Relaxed surfaces of Nb3InC2 (P63/mmc)

Miller indices refer to the conventional cell with roughly a = 3.2 Å, c = 19.5 Å. A slab's termination, or an adsorbate's site, needn't be the most stable one. Unless it was free, the lattice is the bulk crystal's, which may come from another functional.

A (10-12) slab (16 C, 8 In and 24 Nb atoms), relaxed in r2SCAN:
48
Lattice="3.15 0 0 0 20.5898 0 0 0 27.5171" pbc="T T F"
Nb 1.575 6.819 7.646
In 1.575 3.911 8.296
C 0 7.842 8.536
Nb 0 1.401 8.951
C 1.575 0.027 9.229
Nb 1.575 8.669 9.914
Nb 0 6.101 9.995
Nb 0 19.216 9.975
C 1.575 17.612 10.284
In 1.575 13.7 10.912
Nb 0 16.348 10.897
C 0 9.868 10.957
In 0 3.383 11.143
C 1.575 7.03 11.235
Nb 1.575 0.787 11.39
C 0 19.948 11.947
Nb 1.575 10.74 12.069
Nb 0 8.08 12.483
Nb 1.575 18.439 12.51
Nb 1.575 5.456 12.694
C 0 16.904 12.939
Nb 1.575 15.504 13.531
C 1.575 9.213 13.602
In 0 12.906 13.615
In 1.575 2.623 13.902
C 0 6.317 13.915
Nb 0 0.026 13.986
C 1.575 19.215 14.578
Nb 0 10.074 14.823
Nb 1.575 7.45 15.035
Nb 0 17.68 15.007
Nb 0 4.789 15.448
C 1.575 16.172 15.57
Nb 0 14.743 16.127
C 0 8.5 16.282
In 1.575 12.146 16.374
In 0 1.829 16.605
C 1.575 5.662 16.56
Nb 1.575 19.772 16.62
C 0 18.508 17.233
Nb 1.575 9.429 17.522
Nb 1.575 16.904 17.542
Nb 0 6.861 17.603
C 0 15.502 18.288
Nb 1.575 14.129 18.566
C 1.575 7.687 18.981
In 0 11.619 19.221
Nb 0 8.711 19.871

A (0001) slab (4 C, 2 In and 6 Nb atoms), relaxed in r2SCAN with the first 5 atoms held:
12
Lattice="3.15 0 0 -1.575 2.728 0 0 0 32.1959" pbc="T T F"
Nb 0 0 12.353
C 0 1.819 13.677
Nb 1.575 0.909 14.879
In 0 0 17.317
Nb 1.575 0.909 19.755
In 0 0 7.341
Nb 0 1.819 9.823
C 1.575 0.909 11.027
C 0 1.819 20.933
Nb 0 0 22.264
C 1.575 0.909 23.618
Nb 0 1.819 24.727

A (10-10) slab (16 C, 8 In and 24 Nb atoms), relaxed in r2SCAN with the first 24 atoms held:
48
Lattice="3.15 0 0 0 19.8538 0 0 0 28.4199" pbc="T T F"
C 1.575 1.323 11.937
C 1.575 8.603 11.937
Nb 1.575 12.452 11.937
Nb 1.575 17.328 11.937
Nb 0 0 12.846
In 0 4.963 12.846
Nb 0 9.927 12.846
In 0 14.89 12.846
Nb 1.575 2.526 13.755
Nb 1.575 7.401 13.755
C 1.575 11.25 13.755
C 1.575 18.53 13.755
C 0 1.323 14.665
C 0 8.603 14.665
Nb 0 12.452 14.665
Nb 0 17.328 14.665
Nb 1.575 0 15.574
In 1.575 4.963 15.574
Nb 1.575 9.927 15.574
In 1.575 14.89 15.574
Nb 0 2.526 16.483
Nb 0 7.401 16.483
C 0 11.25 16.483
C 0 18.53 16.483
In 0 4.963 7.374
Nb 1.575 2.509 8.515
Nb 1.575 7.418 8.515
C 0 1.234 9.143
C 0 8.693 9.143
In 1.575 4.963 10.127
Nb 1.575 0.048 10.24
Nb 1.575 9.879 10.24
Nb 0 2.529 11.026
Nb 0 7.398 11.026
C 0 11.356 10.997
C 0 18.425 10.997
C 1.575 1.429 17.423
C 1.575 8.498 17.423
Nb 1.575 12.456 17.394
Nb 1.575 17.325 17.394
Nb 0 9.975 18.18
Nb 0 19.806 18.18
In 0 14.89 18.293
C 1.575 11.161 19.277
C 1.575 18.619 19.277
Nb 0 12.436 19.905
Nb 0 17.345 19.905
In 1.575 14.89 21.046

A (20-23) slab (32 C, 16 In and 48 Nb atoms), relaxed in r2SCAN with the first 51 atoms held:
96
Lattice="3.15 0 0 1.575 40.5422 0 0 0 28.7603" pbc="T T F"
Nb 3.15 16.604 11.667
Nb 1.575 39.441 11.732
Nb 1.575 21.735 11.796
Nb 1.575 31.825 12.019
In 1.575 14.033 12.066
C 3.15 10.284 12.222
C 3.15 20.374 12.444
Nb 3.15 29.168 12.4
C 3.15 37.961 12.355
C 1.575 7.509 12.578
In 3.15 3.76 12.734
Nb 1.575 26.511 12.78
Nb 1.575 36.6 13.003
Nb 1.575 1.189 13.132
Nb 1.575 18.894 13.068
Nb 1.575 11.278 13.355
In 3.15 34.029 13.402
C 1.575 30.28 13.557
Nb 3.15 8.621 13.736
C 3.15 17.415 13.691
C 1.575 40.37 13.78
C 3.15 27.504 13.914
Nb 1.575 5.964 14.116
In 1.575 23.756 14.07
Nb 1.575 16.054 14.339
Nb 3.15 38.89 14.404
Nb 3.15 21.184 14.468
In 3.15 13.482 14.738
Nb 3.15 31.274 14.691
C 1.575 9.734 14.893
C 1.575 37.41 15.027
C 1.575 19.823 15.116
Nb 1.575 28.617 15.071
C 3.15 6.958 15.25
In 1.575 3.209 15.405
Nb 3.15 25.96 15.452
Nb 3.15 18.344 15.739
Nb 3.15 36.05 15.675
Nb 3.15 0.638 15.804
Nb 3.15 10.728 16.027
In 1.575 33.478 16.073
C 3.15 29.73 16.229
Nb 1.575 8.071 16.407
C 1.575 16.864 16.363
C 3.15 39.819 16.452
C 1.575 26.954 16.586
In 3.15 23.205 16.741
Nb 3.15 5.413 16.788
Nb 3.15 15.503 17.011
Nb 1.575 20.634 17.14
Nb 1.575 38.34 17.075
In 3.15 4.88 7.359
Nb 1.575 27.656 7.713
Nb 1.575 2.27 7.991
C 3.15 0.902 8.342
In 1.575 24.714 8.501
C 3.15 28.745 8.542
Nb 1.575 7.028 8.974
Nb 3.15 40.07 9.169
Nb 3.15 22.185 9.312
C 1.575 38.483 9.606
C 1.575 20.827 9.695
C 3.15 8.138 9.846
Nb 1.575 29.663 9.872
In 1.575 4.313 10.073
Nb 3.15 27.056 10.062
Nb 3.15 37.262 10.321
Nb 3.15 1.755 10.467
Nb 3.15 19.458 10.53
In 1.575 34.63 10.582
C 3.15 30.909 10.892
C 1.575 17.851 10.963
C 1.575 0.374 11.103
Nb 1.575 9.081 11.168
C 1.575 28.049 11.242
In 3.15 24.351 11.319
Nb 3.15 6.502 11.438
Nb 1.575 30.755 17.394
In 1.575 12.884 17.491
C 3.15 9.181 17.563
Nb 3.15 28.151 17.612
C 3.15 19.387 17.844
C 3.15 36.937 17.844
C 1.575 6.294 17.923
Nb 1.575 35.574 18.177
Nb 1.575 17.78 18.277
Nb 1.575 10.176 18.737
Nb 3.15 7.576 18.94
C 1.575 29.084 18.937
In 3.15 33.068 18.931
C 3.15 16.411 19.112
Nb 1.575 15.051 19.494
Nb 3.15 30.164 19.766
C 1.575 8.489 20.265
In 3.15 12.515 20.309
Nb 3.15 9.584 21.092

A (10-11) slab (16 C, 8 In and 24 Nb atoms), relaxed in r2SCAN with the first 22 atoms held:
48
Lattice="3.15 0 0 1.575 20.0404 0 0 0 28.4115" pbc="T T F"
C 3.15 10.65 11.849
Nb 1.575 19.298 12.12
C 1.575 7.904 12.39
In 3.15 4.175 12.795
C 3.15 17.863 12.84
Nb 1.575 11.718 12.914
Nb 1.575 1.636 13.364
Nb 3.15 9.092 13.471
Nb 1.575 16.548 13.577
Nb 1.575 6.466 14.028
C 3.15 0.321 14.101
In 3.15 14.009 14.146
C 1.575 10.279 14.552
Nb 3.15 18.926 14.822
C 3.15 7.533 15.092
In 1.575 3.803 15.498
C 1.575 17.491 15.543
Nb 3.15 11.346 15.616
Nb 3.15 1.264 16.067
Nb 1.575 8.72 16.173
Nb 3.15 16.177 16.28
Nb 3.15 6.095 16.73
In 3.15 4.932 7.357
Nb 1.575 2.369 8.163
C 3.15 1.029 8.605
Nb 1.575 7.184 8.826
Nb 3.15 19.753 9.522
C 3.15 8.349 9.623
In 1.575 4.547 10.103
C 1.575 18.196 10.063
Nb 3.15 2.021 10.671
Nb 1.575 9.381 10.879
Nb 3.15 17.028 10.859
Nb 3.15 6.824 11.321
In 1.575 14.405 11.298
C 1.575 0.685 11.396
C 1.575 0.06 16.851
In 1.575 13.596 16.929
C 3.15 9.905 17.253
Nb 1.575 18.53 17.392
C 1.575 7.048 17.804
C 3.15 17.221 18.318
Nb 1.575 10.977 18.358
Nb 3.15 8.396 18.734
Nb 1.575 15.888 18.785
In 3.15 13.413 19.767
C 1.575 9.394 19.994
Nb 3.15 10.54 20.749

A (10-16) slab (20 C, 10 In and 30 Nb atoms), relaxed in r2SCAN:
60
Lattice="3.15 0 0 0 25.7309 0 0 0 25.3045" pbc="T T F"
In 0 11.824 7.252
Nb 1.575 1.653 7.735
C 0 6.207 7.935
Nb 1.575 14.14 8.31
C 0 15.557 8.31
Nb 0 4.246 8.524
C 0 18.712 8.572
Nb 1.575 17.126 8.68
Nb 1.575 20.077 8.889
C 0 2.042 9.006
Nb 1.575 6.728 9.071
In 1.575 9.864 9.277
In 0 22.642 9.349
Nb 0 25.677 9.67
C 1.575 4.694 9.944
Nb 0 12.268 10.335
C 1.575 13.787 10.399
Nb 1.575 2.457 10.564
Nb 0 15.35 10.655
C 1.575 16.956 10.782
Nb 0 18.486 10.851
C 1.575 0.268 11.094
Nb 0 4.976 11.416
In 0 8.014 11.472
In 1.575 20.952 11.66
Nb 1.575 23.905 11.739
C 0 2.916 12.111
Nb 1.575 10.469 12.385
C 0 11.976 12.451
Nb 0 0.718 12.652
Nb 1.575 13.584 12.652
C 0 15.192 12.854
Nb 1.575 16.699 12.919
C 0 24.251 13.193
Nb 1.575 3.263 13.566
In 1.575 6.216 13.644
In 0 19.153 13.833
Nb 0 22.191 13.888
C 1.575 1.169 14.211
Nb 0 8.682 14.454
C 1.575 10.212 14.523
Nb 0 11.818 14.65
Nb 1.575 24.71 14.741
C 1.575 13.38 14.906
Nb 0 14.899 14.97
C 1.575 22.474 15.36
Nb 0 1.49 15.635
In 0 4.526 15.956
In 1.575 17.304 16.027
Nb 1.575 20.44 16.234
C 0 25.126 16.299
Nb 1.575 7.09 16.416
Nb 1.575 10.042 16.625
C 0 8.455 16.732
Nb 0 22.922 16.78
C 0 11.61 16.994
Nb 1.575 13.027 16.995
C 0 20.961 17.369
Nb 1.575 25.514 17.569
In 0 15.344 18.053

A (10-13) slab (20 C, 10 In and 30 Nb atoms), relaxed in r2SCAN with the first 31 atoms held:
60
Lattice="3.15 0 0 1.575 21.4744 0 0 0 30.1562" pbc="T T F"
In 1.575 12.727 11.925
Nb 3.15 15.327 12.014
Nb 1.575 4.417 12.434
Nb 3.15 7.098 12.556
Nb 1.575 9.78 12.678
Nb 1.575 20.344 13.098
In 1.575 1.47 13.187
C 3.15 18.886 13.481
C 3.15 5.182 13.733
Nb 1.575 17.316 13.817
C 1.575 7.975 13.901
C 3.15 15.746 14.153
In 3.15 11.687 14.448
Nb 1.575 14.288 14.536
Nb 3.15 3.377 14.956
Nb 1.575 6.059 15.078
Nb 3.15 8.74 15.2
Nb 3.15 19.304 15.62
In 3.15 0.43 15.709
C 1.575 17.846 16.003
C 1.575 4.142 16.255
Nb 3.15 16.276 16.339
C 3.15 6.936 16.423
C 1.575 14.706 16.676
In 1.575 10.648 16.97
Nb 3.15 13.248 17.058
Nb 1.575 2.338 17.478
Nb 3.15 5.019 17.6
Nb 1.575 7.701 17.722
Nb 1.575 18.265 18.142
In 3.15 20.865 18.231
Nb 1.575 6.504 7.663
In 1.575 3.484 7.881
Nb 3.15 0.863 8.227
C 3.15 20.929 8.344
C 3.15 7.421 8.685
Nb 1.575 19.455 8.934
C 3.15 17.8 9.088
Nb 1.575 16.494 9.57
Nb 3.15 5.483 9.862
Nb 1.575 8.064 10.164
In 3.15 2.597 10.594
Nb 3.15 21.424 10.573
C 1.575 19.943 10.978
C 1.575 6.217 11.206
C 3.15 9.099 11.398
Nb 3.15 18.368 11.362
C 1.575 16.806 11.629
C 3.15 16.9 18.59
Nb 1.575 15.239 18.727
C 3.15 3.009 18.754
C 1.575 5.891 18.94
C 3.15 13.735 19.287
Nb 1.575 12.322 19.38
In 3.15 9.653 19.727
Nb 1.575 4.027 19.978
Nb 3.15 6.611 20.262
C 3.15 4.667 21.456
In 1.575 8.437 22.362
Nb 1.575 5.546 22.486
